Relaxed structures from a DFT study of these cases:
- the reaction Hf(NMe2)4 → C8H23HfN4* + H* (by C-H scission; Hf(NMe2)4 = tetrakis(dimethylamido)hafnium) at a full inhibitor layer of butylphosphonic acid (bound by BuPO3H2 → PC4H10O3* + ½ H2; 5.7 per nm²), less one molecule per cell, on bare Ru(0001)
- tetrakis(dimethylamido)hafnium adsorbed on a full inhibitor layer of butylphosphonic acid (bound by BuPO3H2 → PC4H10O3* + ½ H2; 5.7 per nm²), less one molecule per cell, on bare Ru(0001)
- the reaction Hf(NMe2)4 → Hf(NMe2)3* + NMe2* (Hf(NMe2)4 = tetrakis(dimethylamido)hafnium) at a full inhibitor layer of butylphosphonic acid (bound by BuPO3H2 → PC4H10O3* + ½ H2; 5.7 per nm²), less one molecule per cell, on bare Ru(0001)
- the reaction [C4H10O3P]H* + Hf(NMe2)4 → [C4H10O3P]Hf(NMe2)3* + HNMe2 (Hf(NMe2)4 = tetrakis(dimethylamido)hafnium) at a full inhibitor layer of butylphosphonic acid (bound by BuPO3H2 → PC4H10O3* + ½ H2; 5.7 per nm²), less one molecule per cell, on bare Ru(0001)
- the reaction [C4H10O3P]H* + Hf(NMe2)4 → [C4H10O3P]Hf(NMe2)3* + HNMe2 (Hf(NMe2)4 = tetrakis(dimethylamido)hafnium) at a full inhibitor layer of butylphosphonic acid (bound by BuPO3H2 → PC4H10O3* + ½ H2; 5.7 per nm²) on bare Ru(0001)
- the reaction Hf(NMe2)4 → Hf(NMe2)3* + NMe2* (Hf(NMe2)4 = tetrakis(dimethylamido)hafnium) at a full inhibitor layer of butylphosphonic acid (bound by BuPO3H2 → PC4H10O3* + ½ H2; 5.7 per nm²) on bare Ru(0001)
- tetrakis(dimethylamido)hafnium adsorbed on a full inhibitor layer of butylphosphonic acid (bound by BuPO3H2 → PC4H10O3* + ½ H2; 5.7 per nm²) on bare Ru(0001)
- the reaction Hf(NMe2)4 → C8H23HfN4* + H* (by C-H scission; Hf(NMe2)4 = tetrakis(dimethylamido)hafnium) at a full inhibitor layer of butylphosphonic acid (bound by BuPO3H2 → PC4H10O3* + ½ H2; 5.7 per nm²) on bare Ru(0001)

They can include metastable forms and reference structures, such as a clean host or a free molecule. Learned potentials proposed many of the starting structures, and made any amorphous part.

A slab (C32H80O24P8Ru100), relaxed in r2SCAN+rVV10 with the first 50 atoms held:
244
Lattice="13.485 0 0 -6.7425 11.6784 0 0 0 30" pbc="T T F"
Ru 0 1.557 6
Ru 2.697 1.557 6
Ru 5.394 1.557 6
Ru 8.091 1.557 6
Ru 10.788 1.557 6
Ru -1.349 3.893 6
Ru 1.348 3.893 6
Ru 4.045 3.893 6
Ru 6.742 3.893 6
Ru 9.439 3.893 6
Ru -2.697 6.229 6
Ru 0 6.229 6
Ru 2.697 6.229 6
Ru 5.394 6.229 6
Ru 8.091 6.229 6
Ru -4.046 8.564 6
Ru -1.349 8.564 6
Ru 1.348 8.564 6
Ru 4.045 8.564 6
Ru 6.742 8.564 6
Ru -5.394 10.9 6
Ru -2.697 10.9 6
Ru 0 10.9 6
Ru 2.697 10.9 6
Ru 5.394 10.9 6
Ru 1.348 0.779 8.126
Ru 4.045 0.779 8.126
Ru 6.742 0.779 8.126
Ru 9.439 0.779 8.126
Ru 12.136 0.779 8.126
Ru 0 3.114 8.126
Ru 2.697 3.114 8.126
Ru 5.394 3.114 8.126
Ru 8.091 3.114 8.126
Ru 10.788 3.114 8.126
Ru -1.349 5.45 8.126
Ru 1.348 5.45 8.126
Ru 4.045 5.45 8.126
Ru 6.742 5.45 8.126
Ru 9.439 5.45 8.126
Ru -2.697 7.786 8.126
Ru 0 7.786 8.126
Ru 2.697 7.786 8.126
Ru 5.394 7.786 8.126
Ru 8.091 7.786 8.126
Ru -4.046 10.121 8.126
Ru -1.349 10.121 8.126
Ru 1.348 10.121 8.126
Ru 4.045 10.121 8.126
Ru 6.742 10.121 8.126
Ru 10.779 1.555 10.237
Ru -2.705 6.21 10.236
Ru 0.002 6.226 10.237
Ru -4.064 8.572 10.25
Ru -1.345 8.569 10.247
Ru 0.007 1.565 10.252
Ru 2.701 1.559 10.255
Ru 5.403 1.559 10.255
Ru 8.094 1.561 10.266
Ru -1.353 3.887 10.258
Ru 1.343 3.899 10.256
Ru 4.048 3.895 10.256
Ru 6.753 3.895 10.278
Ru 9.426 3.891 10.266
Ru 2.694 6.228 10.252
Ru 5.406 6.23 10.254
Ru 8.089 6.232 10.259
Ru 1.346 8.563 10.27
Ru 4.049 8.572 10.252
Ru 6.741 8.573 10.267
Ru -5.392 10.9 10.271
Ru -2.687 10.892 10.267
Ru 0.01 10.886 10.281
Ru 2.694 10.886 10.278
Ru 5.398 10.899 10.262
Ru -2.733 7.747 12.221
Ru 1.367 0.799 12.295
Ru 4.067 0.788 12.274
Ru 6.744 0.754 12.28
Ru 9.435 0.768 12.296
Ru 12.124 0.823 12.251
Ru -0.02 3.125 12.306
Ru 2.687 3.12 12.279
Ru 5.386 3.117 12.29
Ru 8.101 3.119 12.349
Ru 10.769 3.142 12.275
Ru -1.384 5.426 12.264
Ru 9.463 5.42 12.27
Ru 1.339 5.468 12.296
Ru 4.052 5.471 12.277
Ru 6.763 5.45 12.33
Ru -0.037 7.739 12.28
Ru 2.73 7.788 12.277
Ru 5.403 7.791 12.257
Ru 8.066 7.798 12.32
Ru -4.035 10.13 12.303
Ru -1.333 10.088 12.328
Ru 4.081 10.117 12.32
Ru 6.755 10.147 12.329
Ru 1.356 10.061 12.358
O 12.024 0.918 14.29
O -0.452 7.414 14.346
O 9.275 0.691 14.39
O 4.161 0.796 14.394
O 0.048 3.228 14.412
O 2.594 3.197 14.403
O 1.329 5.415 14.428
O -2.853 7.694 14.353
O -3.903 10.217 14.43
O 6.79 0.71 14.493
O 6.617 5.269 14.528
O 4.081 5.578 14.471
O 3.111 7.819 14.464
O 8.146 7.998 14.515
O -1.337 9.815 14.513
O 4.347 10.163 14.487
O 8.051 2.949 14.552
H 4.071 3.083 14.606
O 5.088 3.276 14.567
H -3.751 8.072 14.585
O 1.407 9.621 14.602
O 6.761 10.558 14.596
H 5.866 0.971 14.738
H 3.464 6.885 14.694
O 1.676 0.68 14.8
H -5.796 11.591 14.756
P 1.314 3.94 14.872
P -1.488 8.369 14.901
P 5.382 11.217 14.906
P 8.134 1.499 14.954
P 5.265 4.801 15.019
H 5.419 8.742 15.007
P -3.683 11.607 14.988
P 2.122 8.61 15.427
H 1.104 6.728 15.483
O 5.786 7.972 15.518
H 7.44 5.802 15.739
P 7.338 7.879 15.767
O 1.359 7.437 16.147
H -0.829 1.902 16.368
O 7.591 6.494 16.459
H 3.14 10.372 16.467
C 8.248 1.266 16.732
C 1.393 3.919 16.668
C -1.85 8.129 16.65
H -2.876 8.506 16.708
H -2.166 11.225 16.695
C -3.235 11.46 16.731
C 5.224 11.577 16.672
H 10.902 0.111 16.781
C 5.154 4.726 16.821
H -1.928 7.044 16.783
C 2.959 9.365 16.817
H 7.63 10.006 16.785
H 8.036 0.204 16.899
H 2.377 4.321 16.933
H 3.933 8.875 16.915
H 9.309 1.418 16.956
H 1.396 2.866 16.956
H 4.572 3.821 17.027
H 0.24 5.702 17.097
C 7.784 8.976 17.107
H -3.732 10.584 17.144
C 12.712 1.143 17.153
H 3.661 1.889 17.198
H -0.666 4.213 17.234
H 6.16 4.525 17.192
H 0.289 0.916 17.287
H 3.506 6.059 17.29
H -4.629 8.825 17.25
H 5.43 10.696 17.283
H 6.351 2.073 17.392
C 0.31 4.667 17.435
H 5.079 6.819 17.358
H 7.703 3.194 17.47
H -0.746 9.779 17.486
C 3.244 0.975 17.636
C 7.417 2.152 17.641
C 4.548 5.899 17.591
H 2.166 1.14 17.708
C -1.042 8.761 17.765
H -0.121 8.197 17.912
H 1.289 9.899 18.086
C 2.259 9.404 18.172
H 5.997 8.888 18.322
H 11.032 1.739 18.35
C 7.067 8.673 18.424
C 12.123 1.687 18.457
H 2.06 8.391 18.532
H -1.034 2.716 18.601
H 7.147 7.607 18.655
H 3.207 11.207 18.848
C 0.615 4.659 18.93
H -2.746 9.408 18.886
C 3.799 0.762 19.041
H 4.895 0.77 19.003
C 7.63 1.801 19.11
H 1.593 5.13 19.085
C 4.633 5.626 19.09
C -1.852 8.798 19.055
H 4.126 9.758 19.166
C 3.11 10.168 19.181
H 7.27 0.78 19.288
H 8.706 1.778 19.319
H 0.73 3.624 19.275
H 4.149 4.669 19.308
H -2.217 7.79 19.28
H -5.839 10.55 19.299
H 5.687 5.497 19.36
H -3.225 11.44 19.387
H -0.506 6.424 19.463
H -1.423 4.928 19.622
C 7.65 9.489 19.573
H 5.452 11.516 19.602
C 12.476 0.886 19.701
H 3.487 2.809 19.688
H 2.945 6.818 19.748
H -4.784 9.21 19.702
C -0.435 5.376 19.761
H 4.483 7.679 19.764
H 0.068 0.921 19.888
H 5.873 2.833 19.851
H 7.355 3.78 19.932
C 3.292 1.793 20.036
C 4.013 6.712 19.952
H -0.736 10.368 20.041
C 6.944 2.775 20.055
H 2.211 1.703 20.169
C -1.076 9.348 20.24
H -0.191 8.741 20.445
H 11.976 1.282 20.588
C 2.574 10.136 20.603
H 1.586 10.596 20.664
H -0.201 5.348 20.827
H 5.856 9.575 20.796
C 6.906 9.285 20.884
H 3.761 1.678 21.015
H 4.128 6.49 21.015
H 2.487 9.11 20.969
H 7.071 2.485 21.099
H -1.685 9.372 21.146
H 6.931 8.237 21.19
H 3.235 10.678 21.284
H 7.345 9.879 21.688

A slab (C32H80O24P8Ru100), relaxed in r2SCAN+rVV10 with the first 50 atoms held:
244
Lattice="13.485 0 0 -6.7425 11.6784 0 0 0 30" pbc="T T F"
Ru 0 1.557 6
Ru 2.697 1.557 6
Ru 5.394 1.557 6
Ru 8.091 1.557 6
Ru 10.788 1.557 6
Ru -1.349 3.893 6
Ru 1.348 3.893 6
Ru 4.045 3.893 6
Ru 6.742 3.893 6
Ru 9.439 3.893 6
Ru -2.697 6.229 6
Ru 0 6.229 6
Ru 2.697 6.229 6
Ru 5.394 6.229 6
Ru 8.091 6.229 6
Ru -4.046 8.564 6
Ru -1.349 8.564 6
Ru 1.348 8.564 6
Ru 4.045 8.564 6
Ru 6.742 8.564 6
Ru -5.394 10.9 6
Ru -2.697 10.9 6
Ru 0 10.9 6
Ru 2.697 10.9 6
Ru 5.394 10.9 6
Ru 1.348 0.779 8.126
Ru 4.045 0.779 8.126
Ru 6.742 0.779 8.126
Ru 9.439 0.779 8.126
Ru 12.136 0.779 8.126
Ru 0 3.114 8.126
Ru 2.697 3.114 8.126
Ru 5.394 3.114 8.126
Ru 8.091 3.114 8.126
Ru 10.788 3.114 8.126
Ru -1.349 5.45 8.126
Ru 1.348 5.45 8.126
Ru 4.045 5.45 8.126
Ru 6.742 5.45 8.126
Ru 9.439 5.45 8.126
Ru -2.697 7.786 8.126
Ru 0 7.786 8.126
Ru 2.697 7.786 8.126
Ru 5.394 7.786 8.126
Ru 8.091 7.786 8.126
Ru -4.046 10.121 8.126
Ru -1.349 10.121 8.126
Ru 1.348 10.121 8.126
Ru 4.045 10.121 8.126
Ru 6.742 10.121 8.126
Ru 5.403 1.556 10.247
Ru 10.777 1.552 10.243
Ru 0.001 6.225 10.238
Ru 0.004 1.564 10.253
Ru 2.699 1.561 10.254
Ru 8.1 1.559 10.263
Ru -1.354 3.889 10.257
Ru 1.342 3.897 10.257
Ru 4.044 3.896 10.256
Ru 6.751 3.897 10.264
Ru 9.432 3.896 10.26
Ru -2.704 6.221 10.253
Ru 2.696 6.228 10.255
Ru 5.4 6.231 10.251
Ru 8.091 6.231 10.254
Ru -4.054 8.562 10.262
Ru -1.352 8.56 10.251
Ru 1.348 8.563 10.273
Ru 4.047 8.574 10.252
Ru 6.743 8.568 10.262
Ru -5.396 10.9 10.265
Ru -2.693 10.895 10.255
Ru 0.018 10.884 10.269
Ru 2.695 10.891 10.285
Ru 5.394 10.902 10.263
Ru 1.368 0.792 12.296
Ru 4.069 0.784 12.271
Ru 6.747 0.753 12.268
Ru 9.433 0.777 12.321
Ru 12.121 0.823 12.262
Ru -0.024 3.126 12.302
Ru 2.684 3.123 12.288
Ru 5.384 3.113 12.274
Ru 8.097 3.126 12.317
Ru 10.769 3.147 12.275
Ru -1.387 5.428 12.27
Ru 9.466 5.43 12.276
Ru 1.337 5.469 12.291
Ru 4.05 5.464 12.29
Ru 6.755 5.45 12.314
Ru -0.034 7.744 12.278
Ru -2.724 7.755 12.284
Ru 2.74 7.785 12.282
Ru 5.399 7.796 12.251
Ru 8.073 7.786 12.316
Ru -4.04 10.128 12.291
Ru -1.328 10.108 12.285
Ru 4.077 10.121 12.327
Ru 6.738 10.129 12.314
Ru 1.365 10.061 12.363
O 12.001 0.948 14.318
O 4.131 0.773 14.407
O 8.003 2.996 14.449
O 0.02 3.233 14.401
O 2.575 3.203 14.434
O 1.305 5.411 14.408
O -0.383 7.535 14.352
O 8.084 7.943 14.433
O -1.251 9.989 14.383
O -3.955 10.229 14.444
O 1.58 0.699 14.488
O 6.773 0.728 14.462
O 9.252 0.76 14.469
O 5.114 3.234 14.518
O 6.628 5.264 14.483
O 3.234 7.799 14.465
O 4.287 10.201 14.519
H 4.111 3.038 14.587
O 4.097 5.522 14.56
O -2.775 7.958 14.557
H -3.456 8.685 14.631
H -6.066 11.348 14.632
H 5.834 0.917 14.723
H 3.565 6.855 14.696
O 1.488 9.564 14.659
O 6.689 10.573 14.669
P 2.907 0.007 14.905
P 8.072 1.569 14.94
P 1.285 3.937 14.874
P -1.322 8.578 14.909
P 5.315 4.745 15.023
P 5.273 11.265 14.963
H 5.54 8.591 15.08
H 1.24 6.616 15.426
P 2.221 8.535 15.451
H 7.551 5.709 15.685
O 5.88 7.93 15.721
P 7.462 7.776 15.765
O 1.479 7.322 16.116
O 7.751 6.376 16.41
H -0.917 1.944 16.493
C 2.982 0.006 16.707
C 7.963 1.605 16.731
C 1.292 4.008 16.673
H -0.174 5.612 16.708
C -1.273 8.655 16.714
H 7.778 9.88 16.71
C 5.162 11.601 16.735
H 3.229 2.144 16.817
C 5.389 4.522 16.813
H 4.088 9.061 16.806
H 2.86 10.307 16.818
H -1.135 10.811 16.779
H 10.847 0.147 16.907
H 8.591 3.658 16.858
H 2.234 4.505 16.937
C 3.016 9.233 16.909
H 6.909 1.771 16.986
H 4.814 3.614 17.011
H 6.434 4.259 17.014
H -4.335 8.819 16.991
C 8.06 8.878 17.025
H -3.213 10.795 17.026
H 8.226 0.615 17.116
H 0.314 0.891 17.134
H 9.88 2.521 17.123
H 1.347 2.987 17.06
H -0.703 7.793 17.065
H -2.301 8.515 17.066
H 0.369 10.01 17.068
H -4.784 11.551 17.06
C 12.731 1.123 17.196
H 4.657 1.239 17.268
C 8.823 2.707 17.346
C 0.12 4.754 17.318
C -0.699 9.949 17.291
H 5.395 10.696 17.303
C 3.565 1.254 17.356
H -0.758 4.102 17.352
H 5.144 6.619 17.356
C 4.935 5.631 17.765
H 3.847 5.576 17.886
C 2.55 8.731 18.274
H 2.835 7.683 18.4
C 7.548 8.569 18.43
H 1.461 8.754 18.35
H 6.472 8.779 18.482
C 12.373 1.561 18.617
H 11.301 1.782 18.648
H 1.322 5.948 18.613
H 7.666 7.505 18.644
C 0.502 5.229 18.718
C 3.149 1.342 18.821
H -0.601 2.505 18.837
C 8.61 2.839 18.848
C -0.942 10.041 18.793
H 2.054 1.397 18.864
H 9.096 4.946 18.934
H -1.115 6.663 18.923
H 6.06 0.509 18.966
H 7.537 2.963 19.045
H 6.682 5.697 18.998
H -2.024 10.043 18.976
H 3.457 3.469 19.075
C 5.616 5.486 19.124
H -5.238 10.437 19.236
H 2.971 10.629 19.203
H 3.427 0.412 19.33
H 8.902 1.908 19.349
H 10.453 3.879 19.27
H 0.909 4.383 19.287
H -0.563 9.135 19.281
H 0.773 11.261 19.31
C 9.381 4.013 19.429
H 4.245 9.448 19.384
C 3.154 9.564 19.398
C -0.313 11.271 19.431
H 5.555 4.447 19.454
C -0.64 5.864 19.497
H -4.143 9.092 19.478
C -5.203 9.375 19.494
H 5.52 11.256 19.512
C 3.745 2.53 19.553
H 4.836 2.474 19.554
C 12.707 0.555 19.711
H -1.414 5.131 19.733
H 0.3 0.415 19.804
H 5.049 7.435 19.89
C 5.011 6.385 20.188
H 3.962 6.128 20.356
H -0.291 6.293 20.439
H 9.21 4.127 20.501
H -0.529 11.328 20.5
H 3.415 2.572 20.594
H 12.335 0.891 20.681
C 2.61 9.19 20.769
H 1.532 9.358 20.815
C 7.71 9.156 20.887
H 6.661 9.46 20.93
H 2.79 8.135 20.986
H 5.535 6.292 21.142
H 7.759 8.101 21.167
H -5.232 9.729 21.64
H 3.075 9.78 21.561

A slab (C32H80O24P8Ru100), relaxed in r2SCAN+rVV10 with the first 50 atoms held:
244
Lattice="13.485 0 0 -6.7425 11.6784 0 0 0 30" pbc="T T F"
Ru 0 1.557 6
Ru 2.697 1.557 6
Ru 5.394 1.557 6
Ru 8.091 1.557 6
Ru 10.788 1.557 6
Ru -1.349 3.893 6
Ru 1.348 3.893 6
Ru 4.045 3.893 6
Ru 6.742 3.893 6
Ru 9.439 3.893 6
Ru -2.697 6.229 6
Ru 0 6.229 6
Ru 2.697 6.229 6
Ru 5.394 6.229 6
Ru 8.091 6.229 6
Ru -4.046 8.564 6
Ru -1.349 8.564 6
Ru 1.348 8.564 6
Ru 4.045 8.564 6
Ru 6.742 8.564 6
Ru -5.394 10.9 6
Ru -2.697 10.9 6
Ru 0 10.9 6
Ru 2.697 10.9 6
Ru 5.394 10.9 6
Ru 1.348 0.779 8.126
Ru 4.045 0.779 8.126
Ru 6.742 0.779 8.126
Ru 9.439 0.779 8.126
Ru 12.136 0.779 8.126
Ru 0 3.114 8.126
Ru 2.697 3.114 8.126
Ru 5.394 3.114 8.126
Ru 8.091 3.114 8.126
Ru 10.788 3.114 8.126
Ru -1.349 5.45 8.126
Ru 1.348 5.45 8.126
Ru 4.045 5.45 8.126
Ru 6.742 5.45 8.126
Ru 9.439 5.45 8.126
Ru -2.697 7.786 8.126
Ru 0 7.786 8.126
Ru 2.697 7.786 8.126
Ru 5.394 7.786 8.126
Ru 8.091 7.786 8.126
Ru -4.046 10.121 8.126
Ru -1.349 10.121 8.126
Ru 1.348 10.121 8.126
Ru 4.045 10.121 8.126
Ru 6.742 10.121 8.126
Ru 10.784 1.559 10.229
Ru 0.001 6.231 10.239
Ru 2.703 10.892 10.248
Ru 0.004 1.563 10.258
Ru 2.696 1.557 10.262
Ru 5.395 1.56 10.253
Ru 8.088 1.567 10.257
Ru -1.351 3.891 10.26
Ru 1.34 3.898 10.261
Ru 4.043 3.901 10.262
Ru 6.755 3.899 10.275
Ru 9.428 3.895 10.266
Ru -2.704 6.219 10.259
Ru 2.694 6.232 10.264
Ru 5.403 6.227 10.27
Ru 8.09 6.23 10.251
Ru -4.052 8.554 10.25
Ru -1.35 8.563 10.253
Ru 1.347 8.564 10.255
Ru 4.05 8.561 10.252
Ru 6.744 8.559 10.256
Ru -5.396 10.898 10.267
Ru -2.694 10.895 10.26
Ru 0.001 10.899 10.257
Ru 5.395 10.897 10.255
Ru 1.356 0.776 12.312
Ru 4.054 0.78 12.29
Ru 6.73 0.768 12.284
Ru 9.442 0.767 12.261
Ru 12.119 0.811 12.265
Ru -0.029 3.118 12.316
Ru 2.679 3.122 12.286
Ru 5.38 3.118 12.282
Ru 8.105 3.109 12.348
Ru 10.777 3.151 12.278
Ru -1.389 5.429 12.276
Ru 9.463 5.44 12.291
Ru 1.329 5.469 12.302
Ru 4.053 5.473 12.302
Ru -2.722 7.754 12.298
Ru 0 7.773 12.285
Ru 2.703 7.81 12.301
Ru 5.427 7.784 12.273
Ru 8.086 7.763 12.284
Ru -4.045 10.094 12.284
Ru -1.324 10.12 12.301
Ru 1.364 10.115 12.271
Ru 4.059 10.104 12.301
Ru 6.748 10.101 12.31
Ru 6.777 5.464 12.351
O 9.335 0.628 14.312
O 12.036 0.829 14.316
O -3.966 10.139 14.339
O 4.016 0.738 14.38
O 0.022 3.201 14.42
O 2.577 3.19 14.383
O 1.283 5.392 14.406
O -0.074 7.745 14.376
O -2.526 7.887 14.427
O 4.203 10.135 14.408
O 1.493 0.589 14.515
O 6.786 0.685 14.53
O 8.031 2.817 14.506
O 5.136 3.247 14.485
O 4.147 5.573 14.544
O 2.895 7.758 14.508
O -1.162 10.05 14.475
H 4.165 2.982 14.587
O 6.674 5.268 14.557
O 6.655 10.397 14.559
H -6.11 11.178 14.604
H 3.356 6.871 14.654
H -0.183 11.419 14.76
P 8.186 1.38 14.943
P 1.294 3.917 14.864
H -2.627 4.863 14.934
P -1.196 8.598 14.94
P 5.254 11.109 14.895
P -3.898 11.574 14.87
P 5.329 4.75 15.026
H -3.307 7.593 15.095
H 7.824 4.847 15.573
H 1.146 6.58 15.694
O 1.562 9.638 15.681
O -2.607 5.019 15.908
P 2.285 8.368 15.86
O 9.293 7.056 15.978
O 8.378 4.729 16.41
H 4.441 9.002 16.42
P 9.591 5.692 16.529
O 1.477 7.136 16.451
H 12.073 1.794 16.646
C 1.476 3.962 16.646
C -3.725 11.333 16.647
H 8.544 0.012 16.736
C 8.454 1.106 16.691
C -1.408 8.438 16.722
H -2.769 10.806 16.727
C 5.197 11.326 16.682
H 0.126 1.003 16.785
C 5.36 4.447 16.796
H 2.371 4.581 16.791
H -2.494 8.511 16.844
H 9.456 1.514 16.871
H 6.161 3.71 16.884
H -1.151 7.394 16.935
H 1.741 2.953 16.956
H 4.434 3.918 17.044
H 4.062 7.417 17.018
C 3.689 8.437 16.964
H -4.5 10.62 16.952
H 4.145 11.287 16.975
C 12.576 0.96 17.143
H 3.627 1.675 17.088
H -0.048 5.43 17.136
H 5.696 10.469 17.143
H 6.245 6.37 17.28
C 3.026 0.88 17.545
H 6.459 1.333 17.511
C 0.363 4.5 17.535
H -0.842 10.4 17.467
H 2.008 1.266 17.632
H -0.467 3.79 17.562
C 7.494 1.608 17.754
H 7.533 2.698 17.796
C 5.609 5.612 17.75
H 0.317 9.146 17.819
C -0.752 9.346 17.757
H 4.656 6.091 17.981
C 9.927 5.716 18.284
H 2.95 9.969 18.3
H -2.668 6.329 18.448
C 3.47 9.006 18.364
H 9.301 3.668 18.616
C 12.529 1.132 18.66
H 11.033 3.91 18.677
H 9.085 6.271 18.715
H 1.786 5.431 18.814
H 4.456 9.225 18.791
H 4.62 0.334 18.866
C 3.556 0.581 18.941
H -0.509 2.1 18.915
C 0.94 4.745 18.926
H 7.208 4.719 18.868
H 11.482 1.188 18.984
C 10.077 4.356 18.967
H 1.69 7.967 19.029
H -2.491 9.358 19.021
C 7.885 1.031 19.112
C 6.235 5.177 19.069
C -1.43 9.094 19.104
H -5.962 11.58 19.082
H 0.98 11.627 19.094
H 8.965 1.166 19.248
H 1.359 3.806 19.307
H 3.176 7.103 19.327
H -1.412 8.016 19.296
C 2.729 8.103 19.344
H -3.676 11.361 19.334
C 13.244 0.038 19.445
H 5.991 10.755 19.359
H 3.78 2.661 19.518
H 5.616 4.396 19.527
H -0.486 6.237 19.558
H 7.006 7.136 19.59
C 3.344 1.736 19.907
C -0.041 5.313 19.933
C 6.389 6.348 20.03
H 6.059 1.599 20.137
H 2.277 1.916 20.059
H -0.85 4.611 20.135
H -0.87 10.891 20.192
C 7.14 1.662 20.278
H 5.417 6.79 20.264
C -0.808 9.807 20.293
H 7.392 2.721 20.374
H 0.245 9.543 20.399
H 13.298 0.283 20.508
C 9.992 4.487 20.487
H 8.97 4.777 20.758
H -2.852 5.314 20.813
C 2.794 8.663 20.759
H 2.431 9.694 20.79
H 3.789 1.539 20.885
H 9.747 2.376 20.936
H 0.445 5.542 20.884
H 11.415 2.933 21.002
H 6.85 6.045 20.972
H 3.825 8.676 21.122
H 7.382 1.173 21.224
C 10.383 3.214 21.225
H -1.314 9.534 21.222
H 2.198 8.076 21.46
H 10.297 3.339 22.306
